Relaxed point defects in ZnTeO4 (P21/c)

Each is one defect in a periodic cell, named by the atoms that it adds and removes. Nearby atoms may have rearranged, and its site needn't be the most stable one. Unless it was free, the lattice is the bulk crystal's, which may come from another functional.

One O vacancy (O63Te16Zn16, charge +2), loosely relaxed in r2SCAN:
95
Lattice="-6.0869 0 9.3026 -6.1595 -9.4196 -0.0411 6.1595 -9.4196 0.0411" pbc="T T T"
Te -3.091 -9.418 -0.015
Zn 0.008 -9.414 0.002
Te 3.098 -9.401 0.044
Te 3.074 -4.718 0.021
O -1.667 -5.557 0.839
O 1.607 -15.239 0.893
O -1.653 -14.98 0.869
O 1.665 -10.462 0.877
O -4.538 -10.421 0.873
O -1.668 -10.224 0.868
O 4.542 -10.222 0.914
O 1.643 -5.767 0.871
O -3.172 -12.824 1.444
O 0.132 -12.598 1.448
O -3.177 -3.437 1.448
O -3.13 -8.079 1.497
O 3.025 -8.085 1.532
O 0.153 -7.911 1.457
O 0.138 -3.177 1.457
Te -4.605 -11.786 2.317
Zn -1.526 -11.773 2.303
Te 1.553 -11.778 2.336
Zn -1.433 -7.08 2.322
Zn -1.523 -2.381 2.321
Te 1.546 -7.061 2.353
Te -4.39 -6.933 2.432
Zn -1.632 -16.331 2.46
O 0.128 -15.532 3.084
O -3.252 -15.603 3.23
O -3.173 -10.967 3.186
O 2.983 -10.977 3.224
O -6.05 -10.733 3.163
O 0.117 -10.744 3.195
O 0.119 -6.011 3.197
O -3.006 -6.148 3.282
O -4.688 -8.409 3.641
O -1.391 -13.376 3.733
O -7.516 -8.567 3.665
O -4.703 -3.712 3.749
O -4.699 -13.073 3.794
O -1.386 -8.601 3.799
O 1.469 -8.375 3.818
O -1.378 -3.858 3.813
Te -6.13 -14.121 4.645
Te -6.153 -9.432 4.618
Zn -3.076 -14.105 4.681
Te 0.016 -14.128 4.681
Zn -3.023 -9.445 4.653
Te 0.04 -9.431 4.67
Zn 3.104 -9.416 4.658
Zn -3.026 -4.624 4.728
O -4.717 -5.598 5.432
O -1.414 -15.213 5.474
O -4.72 -14.944 5.533
O -1.405 -10.496 5.508
O -7.582 -10.444 5.47
O 1.459 -10.263 5.54
O -4.692 -10.199 5.487
O -1.397 -5.745 5.545
O -6.214 -12.792 6.12
O -2.952 -12.604 6.115
O -6.214 -8.111 6.068
O -9.079 -7.917 6.085
O -2.904 -7.902 6.126
O -6.238 -3.433 6.086
O -2.909 -3.16 6.135
O -0.053 -8.137 6.162
Te -7.654 -7.074 6.945
Zn -4.564 -2.392 6.947
Zn -4.58 -16.483 6.965
Te -7.646 -11.758 6.971
Te -1.516 -11.789 6.974
Zn -4.578 -11.748 6.987
Zn -4.559 -7.084 6.993
Te -1.481 -7.064 6.999
O -2.932 -15.434 7.826
O -0.048 -11.016 7.814
O -6.222 -10.912 7.83
O -9.103 -10.702 7.809
O -6.226 -6.241 7.803
O -2.919 -6.018 7.849
O -6.223 -15.663 7.851
O -2.906 -10.726 7.86
O -7.739 -13.067 8.446
O -7.753 -8.357 8.442
O -4.433 -3.895 8.436
O -7.729 -3.666 8.412
O -4.444 -13.33 8.451
O -4.409 -8.581 8.466
O -10.654 -8.533 8.529
O -1.539 -8.368 8.499
Zn -6.097 -0.208 9.126
Zn -6.11 -14.112 9.286
Te -2.988 -14.126 9.292
Zn -6.08 -4.72 9.298

One Zn vacancy (O64Te16Zn15, charge -2), loosely relaxed in r2SCAN:
95
Lattice="-6.0869 0 9.3026 -6.1595 -9.4196 -0.0411 6.1595 -9.4196 0.0411" pbc="T T T"
Zn 0.005 -14.146 0.004
Te -3.143 -9.413 -0.014
O -1.659 -14.967 0.844
O -4.49 -10.515 0.815
O -1.679 -10.233 0.835
O 1.661 -15.168 0.861
O 1.614 -10.474 0.873
O 4.428 -10.34 0.914
O 1.645 -5.768 0.857
O -1.655 -5.544 0.853
O -6.012 -7.857 1.45
O -3.163 -12.854 1.471
O 0.122 -12.611 1.473
O -3.162 -8.122 1.493
O 2.991 -8.121 1.514
O 0.137 -7.888 1.468
O -3.179 -3.424 1.468
O 0.137 -3.22 1.489
Zn -1.504 -16.513 2.296
Te -4.607 -11.751 2.27
Zn -1.536 -11.758 2.309
Te 1.55 -11.764 2.334
Te -4.608 -7.067 2.304
Zn -1.528 -7.066 2.319
Te 1.568 -7.071 2.337
Zn -1.526 -2.34 2.289
O -3.171 -15.655 3.172
O 0.118 -15.416 3.214
O -3.185 -10.957 3.193
O 2.965 -10.962 3.246
O -6.037 -10.734 3.166
O 0.11 -10.718 3.189
O -3.189 -6.228 3.181
O 0.128 -6.016 3.188
O -1.39 -13.296 3.791
O -4.696 -13.072 3.779
O -7.542 -8.595 3.761
O -1.384 -8.581 3.787
O -4.681 -8.367 3.812
O 1.47 -8.366 3.821
O -1.392 -3.883 3.794
O -4.694 -3.655 3.776
Zn -3.043 -14.12 4.636
Te -6.115 -9.424 4.625
Zn -3.044 -9.42 4.648
Te 0.036 -14.13 4.67
Te 0.03 -9.417 4.672
Zn 3.116 -9.418 4.687
Zn -3.046 -4.72 4.665
Te 0.037 -4.711 4.669
O -1.395 -15.187 5.522
O -4.695 -14.959 5.505
O -7.558 -10.472 5.477
O -1.406 -10.474 5.484
O -4.703 -10.258 5.513
O 1.457 -10.244 5.537
O -1.392 -5.768 5.518
O -4.698 -5.545 5.508
O -6.216 -12.823 6.107
O -2.899 -12.613 6.117
O -6.198 -8.124 6.108
O -0.052 -8.107 6.135
O -9.051 -7.88 6.053
O -2.902 -7.885 6.106
O -6.207 -3.426 6.084
O -2.917 -3.183 6.126
Zn -4.563 -16.515 7.012
Te -7.655 -11.769 6.96
Zn -4.558 -11.774 6.979
Te -1.479 -11.774 6.994
Te -7.636 -7.075 6.964
Zn -4.553 -7.084 6.99
Te -1.482 -7.086 7.029
Zn -4.582 -2.314 7.012
O -6.221 -15.621 7.809
O -2.907 -15.417 7.832
O -6.223 -10.952 7.829
O -0.077 -10.978 7.847
O -9.079 -10.722 7.785
O -2.924 -10.717 7.803
O -6.209 -6.229 7.826
O -2.925 -5.986 7.827
O -4.431 -13.294 8.446
O -7.731 -13.072 8.44
O -10.513 -8.506 8.387
O -7.705 -8.367 8.425
O -7.746 -3.67 8.437
O -4.404 -8.607 8.466
O -1.598 -8.325 8.484
O -4.426 -3.874 8.453
Te -3.006 -14.128 9.32
Zn -6.086 -9.418 9.298
Te -2.942 -9.431 9.316
Zn -6.091 -4.691 9.295
Te -3.006 -4.71 9.321

One Zn vacancy (O64Te16Zn15, charge -1, atomic moments summing to 0.9 μB), loosely relaxed in r2SCAN:
95
Lattice="-6.0869 0 9.3026 -6.1595 -9.4196 -0.0411 6.1595 -9.4196 0.0411" pbc="T T T"
Te -3.129 -9.42 -0.002
O -1.654 -14.972 0.839
O -4.488 -10.518 0.803
O -1.667 -10.241 0.839
O -1.655 -5.546 0.849
O 1.658 -15.176 0.859
O 1.627 -10.477 0.865
O 4.439 -10.354 0.89
O 1.65 -5.776 0.854
O -6.012 -7.864 1.45
O -3.165 -12.857 1.475
O 0.12 -12.612 1.473
O -3.164 -8.127 1.495
O 2.998 -8.135 1.518
O 0.138 -7.896 1.472
O -3.178 -3.427 1.472
O 0.131 -3.214 1.49
Zn -1.507 -16.515 2.29
Te -4.605 -11.752 2.273
Zn -1.532 -11.762 2.313
Te 1.55 -11.77 2.329
Te -4.597 -7.06 2.31
Zn -1.523 -7.065 2.32
Te 1.566 -7.073 2.339
Zn -1.521 -2.342 2.294
O -3.164 -15.661 3.167
O 0.12 -15.416 3.204
O -3.182 -10.952 3.186
O 2.981 -10.946 3.224
O -6.041 -10.724 3.155
O 0.121 -10.716 3.189
O -3.179 -6.224 3.182
O 0.131 -6.012 3.187
O -1.39 -13.296 3.796
O -4.697 -13.068 3.782
O -7.548 -8.587 3.762
O -1.386 -8.582 3.789
O -4.687 -8.36 3.811
O 1.474 -8.366 3.831
O -1.395 -3.878 3.798
O -4.688 -3.648 3.781
Zn -3.045 -14.12 4.631
Te -6.114 -9.427 4.627
Zn -3.044 -9.42 4.648
Te 0.036 -14.129 4.67
Te 0.028 -9.414 4.671
Zn 3.116 -9.419 4.688
Zn -3.042 -4.719 4.669
Te 0.037 -4.711 4.67
O -1.399 -15.192 5.517
O -4.691 -14.963 5.501
O -7.562 -10.473 5.468
O -1.4 -10.48 5.487
O -4.7 -10.259 5.51
O 1.462 -10.253 5.536
O -1.389 -5.772 5.516
O -4.698 -5.543 5.502
O -6.219 -12.827 6.111
O -2.908 -12.616 6.116
O -6.208 -8.125 6.109
O -0.047 -8.117 6.145
O -9.067 -7.896 6.075
O -2.905 -7.889 6.112
O -6.207 -3.424 6.096
O -2.923 -3.178 6.132
Zn -4.566 -16.504 7.005
Te -7.653 -11.767 6.96
Zn -4.564 -11.776 6.978
Te -1.49 -11.781 6.989
Te -7.636 -7.07 6.968
Zn -4.555 -7.08 6.984
Te -1.483 -7.087 7.026
Zn -4.579 -2.32 7.011
O -6.217 -15.627 7.809
O -2.91 -15.415 7.827
O -0.076 -10.974 7.849
O -6.225 -10.944 7.826
O -9.085 -10.706 7.782
O -2.923 -10.713 7.802
O -6.207 -6.228 7.825
O -2.923 -5.982 7.823
O -4.431 -13.294 8.449
O -7.736 -13.064 8.444
O -10.527 -8.489 8.41
O -7.716 -8.364 8.432
O -7.744 -3.664 8.439
O -4.419 -8.599 8.459
O -1.599 -8.322 8.496
O -4.431 -3.868 8.459
Zn -6.083 -14.143 9.302
Zn -6.087 -9.419 9.299
Te -2.958 -9.421 9.302
Te -9.166 -4.71 9.279
Zn -6.091 -4.697 9.298
Te -3.007 -4.711 9.321

One Te vacancy (O64Te15Zn16, charge -6), loosely relaxed in r2SCAN:
95
Lattice="-6.0869 0 9.3026 -6.1595 -9.4196 -0.0411 6.1595 -9.4196 0.0411" pbc="T T T"
Te -3.076 -14.115 -0.01
Zn 0.001 -14.13 0.001
Zn -5.89 -9.386 0.019
Te 3.08 -9.419 0.02
Zn 0.001 -4.711 0.001
O 1.634 -15.142 0.848
O -1.66 -5.573 0.831
O -1.671 -14.994 0.856
O -4.611 -10.553 0.906
O 1.686 -10.506 0.882
O 4.535 -10.222 0.881
O 1.648 -5.78 0.851
O -1.402 -10.347 1.074
O -3.179 -12.913 1.51
O 0.216 -12.722 1.524
O -3.24 -8.123 1.505
O 2.99 -8.112 1.514
O 0.167 -7.912 1.463
O -6.052 -7.841 1.47
O -3.123 -3.419 1.458
O 0.093 -3.326 1.547
Zn -1.605 -7.285 2.132
Te -4.626 -11.756 2.252
Zn -1.53 -11.727 2.276
Te -4.531 -7.093 2.278
Zn -1.502 -2.34 2.299
Zn -1.503 -16.469 2.358
Te 1.584 -11.788 2.351
Te 1.546 -7.052 2.355
O -3.179 -15.643 3.186
O 0.134 -15.424 3.214
O 3.005 -10.949 3.24
O -6.079 -10.78 3.233
O -3.186 -6.161 3.203
O 0.106 -6.04 3.208
O -3.218 -11.058 3.283
O 0.187 -10.771 3.272
O -7.549 -8.596 3.736
O -1.375 -13.279 3.788
O -4.697 -13.112 3.788
O -1.389 -8.627 3.762
O -4.701 -8.394 3.796
O 1.483 -8.375 3.822
O -1.388 -3.877 3.788
O -4.664 -3.65 3.812
Zn -3.057 -9.456 4.556
Te -6.123 -9.42 4.632
Te -6.116 -4.714 4.634
Zn -3.043 -14.131 4.652
Zn -9.189 -9.384 4.707
Te 0.036 -9.42 4.672
Zn -3.043 -4.71 4.653
Te 0.031 -4.705 4.668
O -1.388 -15.148 5.517
O -4.712 -14.981 5.516
O -1.41 -10.465 5.523
O -7.545 -10.446 5.467
O -4.697 -10.244 5.526
O -1.421 -5.769 5.494
O -4.698 -5.543 5.517
O 1.461 -10.214 5.582
O -2.868 -17.202 6.022
O -6.166 -8.059 6.029
O -6.221 -12.835 6.09
O -2.907 -12.618 6.118
O -0.115 -8.066 6.068
O -2.932 -7.89 6.104
O -6.193 -3.381 6.096
O -2.899 -3.258 6.102
Zn -4.583 -11.791 6.945
Zn -4.557 -16.534 7.028
Te -1.472 -11.787 6.99
Te -7.715 -11.744 6.985
Te -7.619 -7.087 7.011
Zn -4.584 -7.08 7.004
Te -1.511 -7.054 6.993
Zn -4.48 -2.132 7.175
O -6.303 -15.536 7.778
O -2.906 -15.347 7.794
O -6.193 -10.998 7.793
O -9.004 -10.715 7.76
O -2.916 -10.729 7.831
O -6.18 -6.094 7.756
O -2.962 -6 7.845
O -0.093 -10.931 7.884
O -10.858 -8.491 8.184
O -4.415 -13.265 8.448
O -7.635 -8.287 8.358
O -7.72 -13.117 8.456
O -4.461 -8.617 8.463
O -1.613 -8.333 8.462
O -4.426 -3.847 8.474
O -7.735 -3.641 8.451
Zn -6.357 -9.454 9.243
Te -9.17 -4.725 9.274

One Te vacancy (O64Te15Zn16, charge -4, atomic moments summing to 1.6 μB), loosely relaxed in r2SCAN:
95
Lattice="-6.0869 0 9.3026 -6.1595 -9.4196 -0.0411 6.1595 -9.4196 0.0411" pbc="T T T"
Te -3.07 -14.119 -0.004
Zn 0 -14.13 0.001
Te 3.08 -9.419 0.02
Zn 0 -4.71 0.001
Zn -5.969 -9.473 0.071
O -1.664 -5.54 0.835
O 1.637 -15.144 0.858
O -1.659 -14.985 0.862
O -4.576 -10.542 0.876
O -1.347 -10.54 0.909
O 1.672 -10.481 0.887
O 4.517 -10.231 0.893
O 1.652 -5.784 0.86
O -3.151 -3.406 1.45
O -3.176 -12.901 1.505
O 0.178 -12.651 1.495
O -3.181 -8.117 1.543
O 2.988 -8.113 1.501
O -6.03 -7.858 1.456
O 0.139 -7.892 1.463
O 0.091 -3.303 1.533
Te -4.628 -11.743 2.232
Zn -1.598 -7.156 2.212
Te -4.514 -7.107 2.279
Te 1.544 -7.059 2.347
Zn -1.513 -2.362 2.322
Zn -1.495 -16.481 2.356
Zn -1.539 -11.794 2.378
Te 1.578 -11.778 2.352
O -3.185 -15.662 3.185
O -3.199 -11.019 3.23
O 2.992 -10.955 3.246
O -6.071 -10.764 3.209
O -3.194 -6.147 3.216
O -6.018 -6.021 3.168
O 0.114 -6.036 3.21
O 0.162 -10.768 3.263
O -7.55 -8.591 3.745
O -1.383 -13.308 3.796
O -4.693 -13.086 3.781
O -1.38 -8.639 3.757
O -4.699 -8.384 3.805
O 1.475 -8.382 3.812
O -1.391 -3.887 3.78
O -4.691 -3.656 3.79
Te -6.124 -14.101 4.624
Te -6.123 -9.42 4.632
Zn -3.059 -9.448 4.569
Te -6.121 -4.739 4.638
Zn -3.043 -14.13 4.653
Zn -9.187 -9.391 4.694
Te 0.036 -9.42 4.673
Zn -3.043 -4.71 4.653
O -1.393 -15.174 5.523
O -4.704 -14.951 5.508
O -7.547 -10.456 5.457
O -1.403 -10.458 5.532
O -4.695 -10.248 5.517
O -1.395 -5.764 5.514
O -4.695 -5.534 5.525
O 1.454 -10.2 5.588
O -9.048 -7.821 6.032
O -6.229 -12.819 6.094
O -2.9 -12.597 6.119
O -6.174 -8.076 6.053
O -0.088 -8.071 6.082
O -2.92 -7.885 6.098
O -6.2 -3.385 6.094
O -2.892 -3.273 6.088
Zn -4.546 -16.465 6.927
Zn -4.592 -11.778 6.947
Te -1.47 -11.778 6.997
Te -7.731 -11.731 6.983
Te -7.617 -7.098 7.03
Zn -4.573 -7.058 6.983
Te -1.505 -7.064 6.993
Zn -4.489 -2.263 7.093
O -9.065 -10.722 7.72
O -6.265 -15.608 7.808
O -2.909 -15.358 7.799
O -6.215 -10.981 7.807
O -2.915 -10.728 7.844
O -6.178 -6.117 7.771
O -0.065 -10.948 7.882
O -2.934 -6.013 7.854
O -4.428 -13.274 8.441
O -7.723 -13.115 8.446
O -10.899 -8.301 8.354
O -7.67 -8.298 8.387
O -7.739 -3.636 8.443
O -4.444 -8.609 8.452
O -1.598 -8.358 8.458
O -4.423 -3.88 8.469
Zn -6.277 -9.366 9.191
Te -3.018 -14.141 9.308

One Te vacancy (O64Te15Zn16, charge -2, atomic moments summing to 3.4 μB), loosely relaxed in r2SCAN:
95
Lattice="-6.0869 0 9.3026 -6.1595 -9.4196 -0.0411 6.1595 -9.4196 0.0411" pbc="T T T"
Te -3.073 -14.129 -0.008
Zn 0 -14.131 0.002
Zn 0.001 -4.712 0.001
Zn -6.014 -9.525 0.081
O -1.447 -10.558 0.781
O -1.663 -5.525 0.849
O 1.627 -15.119 0.891
O -1.657 -14.976 0.866
O -4.565 -10.483 0.923
O 1.652 -10.466 0.877
O 4.506 -10.244 0.899
O 1.645 -5.787 0.859
O -6.05 -7.848 1.409
O -3.166 -3.394 1.447
O -3.178 -12.885 1.484
O 0.143 -12.609 1.473
O 2.982 -8.115 1.501
O -3.188 -8.048 1.454
O 0.118 -7.898 1.463
O 0.096 -3.276 1.524
Te -4.625 -11.735 2.242
Zn -1.578 -7.109 2.235
Te 1.565 -11.762 2.342
Te -4.566 -7.095 2.27
Te 1.54 -7.066 2.342
Zn -1.524 -2.361 2.323
Zn -1.517 -16.478 2.355
Zn -1.538 -11.845 2.361
O -3.198 -15.662 3.186
O -3.161 -11.015 3.21
O 2.979 -10.949 3.243
O -6.079 -10.784 3.234
O 0.126 -10.743 3.22
O -3.176 -6.222 3.216
O -6.02 -6.037 3.177
O 0.104 -6.034 3.202
O -7.552 -8.598 3.743
O -1.381 -13.32 3.795
O -4.696 -13.082 3.776
O -1.384 -8.611 3.776
O -4.694 -8.409 3.751
O 1.467 -8.381 3.812
O -1.417 -3.898 3.793
O -4.696 -3.668 3.767
Te -6.124 -14.108 4.617
Te -6.123 -9.421 4.632
Zn -3.053 -9.447 4.594
Te -6.121 -4.731 4.645
Zn -3.043 -14.128 4.65
Zn -9.192 -9.393 4.667
Te 0.036 -9.42 4.674
Zn -3.043 -4.712 4.653
O -1.389 -15.177 5.527
O -4.704 -14.938 5.509
O -1.396 -10.46 5.532
O -7.552 -10.43 5.511
O -4.693 -10.242 5.52
O -1.389 -5.753 5.538
O -4.67 -5.523 5.511
O 1.458 -10.228 5.569
O -6.168 -8.056 6.029
O -6.226 -12.803 6.086
O -2.887 -12.599 6.119
O -0.052 -8.097 6.126
O -2.907 -7.891 6.1
O -9.086 -7.824 6.052
O -6.191 -3.387 6.103
O -2.909 -3.199 6.089
Zn -4.548 -16.413 6.941
Zn -4.569 -11.781 6.949
Te -1.466 -11.771 7.003
Te -7.679 -11.744 6.992
Te -7.622 -7.104 7.02
Zn -4.562 -7.061 6.981
Te -1.493 -7.08 7.003
Zn -4.508 -2.31 7.068
O -6.23 -15.652 7.831
O -2.908 -15.372 7.818
O -9.059 -10.793 7.808
O -2.91 -10.725 7.844
O -6.182 -6.145 7.78
O -6.196 -10.99 7.853
O -0.043 -10.941 7.882
O -2.92 -6.027 7.857
O -7.683 -8.356 8.339
O -4.43 -13.283 8.438
O -7.713 -13.142 8.413
O -4.434 -8.596 8.445
O -7.732 -3.632 8.445
O -1.576 -8.374 8.469
O -10.801 -8.273 8.488
O -4.423 -3.896 8.455
Zn -6.232 -9.315 9.178
Te -3.014 -14.131 9.312
Te -3.006 -9.419 9.322

One Te vacancy (O64Te15Zn16, charge -3, atomic moments summing to 2.5 μB), loosely relaxed in r2SCAN:
95
Lattice="-6.0869 0 9.3026 -6.1595 -9.4196 -0.0411 6.1595 -9.4196 0.0411" pbc="T T T"
Te -3.072 -14.124 -0.005
Zn 0.001 -14.13 0.001
Te 3.08 -9.419 0.02
Zn 0.001 -4.71 0.002
Zn -5.996 -9.507 0.067
O -1.663 -5.528 0.843
O 1.633 -15.132 0.874
O -1.658 -14.982 0.865
O -4.58 -10.514 0.901
O -1.405 -10.536 0.851
O 1.659 -10.472 0.879
O 4.51 -10.24 0.895
O 1.65 -5.787 0.86
O -6.035 -7.855 1.428
O -3.161 -3.399 1.449
O -3.179 -12.894 1.495
O 0.159 -12.631 1.484
O -3.17 -8.072 1.499
O 2.987 -8.115 1.503
O 0.13 -7.894 1.468
O 0.091 -3.294 1.534
Te -4.629 -11.739 2.238
Zn -1.584 -7.12 2.233
Te 1.569 -11.769 2.345
Te -4.534 -7.105 2.272
Te 1.545 -7.063 2.347
Zn -1.521 -2.36 2.323
Zn -1.501 -16.484 2.354
Zn -1.542 -11.82 2.363
O -3.189 -15.662 3.187
O -3.181 -11.019 3.22
O 2.982 -10.95 3.244
O -6.079 -10.777 3.227
O 0.139 -10.752 3.236
O -3.183 -6.182 3.224
O -6.013 -6.031 3.17
O 0.109 -6.033 3.206
O -7.551 -8.596 3.743
O -1.382 -13.314 3.793
O -4.697 -13.084 3.783
O -1.382 -8.621 3.77
O -4.695 -8.4 3.774
O 1.472 -8.38 3.815
O -1.408 -3.895 3.788
O -4.693 -3.66 3.778
Te -6.125 -14.105 4.624
Zn -3.056 -9.451 4.577
Te -6.123 -9.419 4.632
Te -6.12 -4.734 4.637
Zn -3.043 -14.13 4.653
Zn -9.19 -9.388 4.685
Te 0.036 -9.42 4.673
Zn -3.043 -4.71 4.653
O -1.388 -15.174 5.522
O -4.705 -14.945 5.511
O -1.401 -10.46 5.53
O -7.552 -10.439 5.489
O -4.695 -10.244 5.52
O -1.393 -5.759 5.526
O -4.678 -5.524 5.517
O 1.454 -10.219 5.575
O -6.166 -8.062 6.036
O -9.064 -7.82 6.042
O -6.234 -12.809 6.092
O -2.897 -12.598 6.118
O -0.066 -8.087 6.108
O -2.91 -7.889 6.101
O -6.196 -3.387 6.097
O -2.904 -3.236 6.081
Zn -4.544 -16.44 6.94
Zn -4.585 -11.777 6.949
Te -1.471 -11.775 6.998
Te -7.711 -11.734 6.991
Te -7.616 -7.102 7.025
Zn -4.566 -7.059 6.982
Te -1.496 -7.072 6.999
Zn -4.503 -2.3 7.07
O -6.246 -15.628 7.819
O -2.907 -15.365 7.81
O -6.209 -10.984 7.834
O -9.074 -10.768 7.766
O -2.914 -10.725 7.842
O -6.178 -6.126 7.77
O -0.056 -10.946 7.878
O -2.925 -6.02 7.855
O -4.429 -13.278 8.439
O -7.719 -13.128 8.43
O -4.437 -8.599 8.45
O -10.842 -8.309 8.405
O -7.666 -8.326 8.361
O -7.736 -3.633 8.443
O -1.585 -8.367 8.466
O -4.424 -3.892 8.461
Zn -6.249 -9.332 9.195
Te -3.015 -14.135 9.31

One Te vacancy (O64Te15Zn16, charge -1, atomic moments summing to 4.3 μB), loosely relaxed in r2SCAN:
95
Lattice="-6.0869 0 9.3026 -6.1595 -9.4196 -0.0411 6.1595 -9.4196 0.0411" pbc="T T T"
Te -3.072 -14.13 -0.014
Zn 0.002 -14.133 0.005
Te 3.078 -9.421 0.021
Zn 0.001 -4.71 -0.001
Zn -6.052 -9.53 0.076
O -1.39 -10.601 0.771
O 1.632 -15.127 0.899
O -1.651 -14.972 0.864
O -4.561 -10.478 0.893
O 1.649 -10.462 0.876
O 4.503 -10.247 0.902
O 1.646 -5.781 0.86
O -1.661 -5.525 0.853
O -6.041 -7.86 1.41
O -3.167 -3.391 1.45
O -3.177 -12.873 1.477
O 0.133 -12.597 1.467
O -3.183 -8.075 1.51
O 2.986 -8.113 1.497
O 0.115 -7.895 1.462
O 0.1 -3.242 1.505
Te -4.615 -11.73 2.243
Te 1.566 -11.757 2.342
Te -4.565 -7.092 2.286
Zn -1.574 -7.107 2.252
Te 1.544 -7.068 2.341
Zn -1.526 -2.348 2.335
Zn -1.518 -16.48 2.352
Zn -1.531 -11.867 2.379
O -3.193 -15.659 3.182
O -3.144 -10.996 3.188
O 2.978 -10.948 3.247
O -6.062 -10.763 3.214
O 0.121 -10.743 3.214
O -3.17 -6.206 3.22
O -6.022 -6.037 3.174
O 0.104 -6.029 3.197
O -7.555 -8.591 3.749
O -1.386 -13.324 3.8
O -4.696 -13.072 3.771
O -1.384 -8.61 3.781
O -4.698 -8.392 3.775
O 1.468 -8.379 3.812
O -1.415 -3.892 3.793
O -4.703 -3.671 3.761
Te -6.124 -14.109 4.615
Te -6.124 -9.419 4.633
Zn -3.051 -9.437 4.605
Te -6.121 -4.732 4.648
Zn -3.042 -14.128 4.65
Zn -9.196 -9.402 4.658
Te 0.036 -9.421 4.673
Zn -3.043 -4.708 4.653
O -1.391 -15.188 5.53
O -4.698 -14.934 5.503
O -1.395 -10.462 5.533
O -7.55 -10.446 5.491
O -4.692 -10.25 5.514
O -1.383 -5.748 5.545
O -4.669 -5.528 5.509
O 1.457 -10.232 5.564
O -6.223 -12.802 6.087
O -2.892 -12.601 6.122
O -6.183 -8.076 6.051
O -0.047 -8.097 6.128
O -2.905 -7.891 6.098
O -9.102 -7.842 6.073
O -6.19 -3.392 6.107
O -2.915 -3.213 6.084
Zn -4.554 -16.39 6.919
Zn -4.569 -11.782 6.952
Te -1.469 -11.771 7.004
Te -7.68 -11.749 6.98
Te -7.629 -7.107 7.02
Zn -4.56 -7.07 6.97
Te -1.491 -7.085 7.002
Zn -4.511 -2.313 7.055
O -6.217 -15.667 7.839
O -2.909 -15.383 7.825
O -9.06 -10.771 7.765
O -2.914 -10.728 7.847
O -6.185 -6.172 7.795
O -6.204 -10.982 7.854
O -0.041 -10.944 7.884
O -2.917 -6.031 7.855
O -4.436 -13.291 8.442
O -7.714 -13.139 8.405
O -4.431 -8.593 8.442
O -7.69 -8.352 8.37
O -7.732 -3.638 8.444
O -1.578 -8.379 8.468
O -10.867 -8.238 8.479
O -4.424 -3.896 8.45
Zn -6.203 -9.304 9.182
Te -3.014 -14.13 9.319

One interstitial O atom (O65Te16Zn16, charge -2), loosely relaxed in r2SCAN:
97
Lattice="-6.0869 0 9.3026 -6.1595 -9.4196 -0.0411 6.1595 -9.4196 0.0411" pbc="T T T"
Te -3.097 -14.063 0.013
Te 3.087 -9.408 0.023
Zn -6.114 -9.438 0.129
O -4.393 -10.674 0.569
O -1.639 -10.238 0.843
O -1.64 -5.503 0.847
O 1.673 -15.158 0.859
O -1.665 -14.903 0.867
O 1.637 -10.446 0.881
O 4.483 -10.245 0.925
O 1.625 -5.734 0.889
O 0.095 -17.103 1.378
O 0.083 -3.069 1.448
O -3.224 -12.814 1.48
O 2.967 -12.805 1.485
O 0.116 -12.584 1.464
O -3.194 -8.147 1.486
O 2.986 -8.088 1.478
O 0.131 -7.888 1.452
Zn -1.53 -16.444 2.335
Zn -1.59 -11.801 2.291
Te 1.533 -11.758 2.35
Te 1.549 -7.061 2.342
Te -4.612 -7.048 2.33
Zn -1.534 -7.036 2.301
Te -4.728 -11.613 2.379
Zn -1.571 -2.438 2.413
O -5.381 -9.78 2.505
O -3.168 -6.171 3.126
O -3.18 -15.685 3.196
O 0.112 -15.342 3.166
O -3.167 -10.988 3.234
O 2.953 -10.943 3.239
O 0.097 -10.715 3.202
O 0.119 -6.085 3.229
O -4.658 -13.229 3.671
O -7.573 -8.638 3.678
O -1.454 -4.096 3.723
O -1.397 -13.266 3.806
O -6.283 -11.396 3.789
O -1.388 -8.566 3.79
O 1.473 -8.39 3.805
O -4.702 -3.632 3.79
O -4.701 -8.059 3.992
Te -6.093 -9.533 4.407
Zn -3.058 -14.116 4.628
Zn -3.059 -9.347 4.609
Te 0.024 -14.105 4.668
Zn -9.19 -9.409 4.653
Te 0.03 -9.4 4.678
Zn -3.055 -4.758 4.7
Te 0.045 -4.707 4.653
O -1.408 -15.15 5.512
O -4.709 -14.952 5.527
O -1.409 -10.439 5.525
O -4.668 -10.16 5.475
O -4.717 -5.501 5.524
O -7.588 -10.329 5.591
O 1.443 -10.237 5.559
O -1.386 -5.751 5.576
O -6.221 -12.828 6.1
O -0.057 -12.797 6.147
O -2.911 -12.577 6.112
O -6.248 -8.114 6.056
O -9.094 -7.857 6.063
O -2.889 -7.875 6.148
O -2.903 -3.161 6.094
O -0.052 -8.093 6.155
Te -7.641 -11.725 6.919
Zn -4.571 -11.722 6.907
Te -7.618 -7.09 6.918
Zn -4.597 -7.114 6.908
Zn -4.559 -16.463 7.009
Te -1.49 -11.75 6.996
Te -1.486 -7.038 7.041
Zn -4.56 -2.328 7.011
O -9.056 -10.673 7.739
O -2.897 -15.426 7.839
O -6.196 -10.96 7.836
O -2.929 -10.712 7.849
O -6.22 -6.238 7.821
O -6.211 -15.647 7.872
O -0.081 -10.92 7.88
O -2.924 -6.001 7.886
O -4.425 -13.285 8.425
O -7.755 -13.033 8.42
O -10.597 -8.559 8.432
O -4.423 -8.591 8.438
O -7.741 -8.356 8.434
O -4.45 -3.885 8.416
O -7.736 -3.641 8.422
O -1.556 -8.368 8.496
Zn -6.089 -14.107 9.294
Te -3.009 -14.124 9.307
Te -9.169 -9.435 9.264
Zn -6.09 -9.411 9.275
Zn -6.086 -4.668 9.3
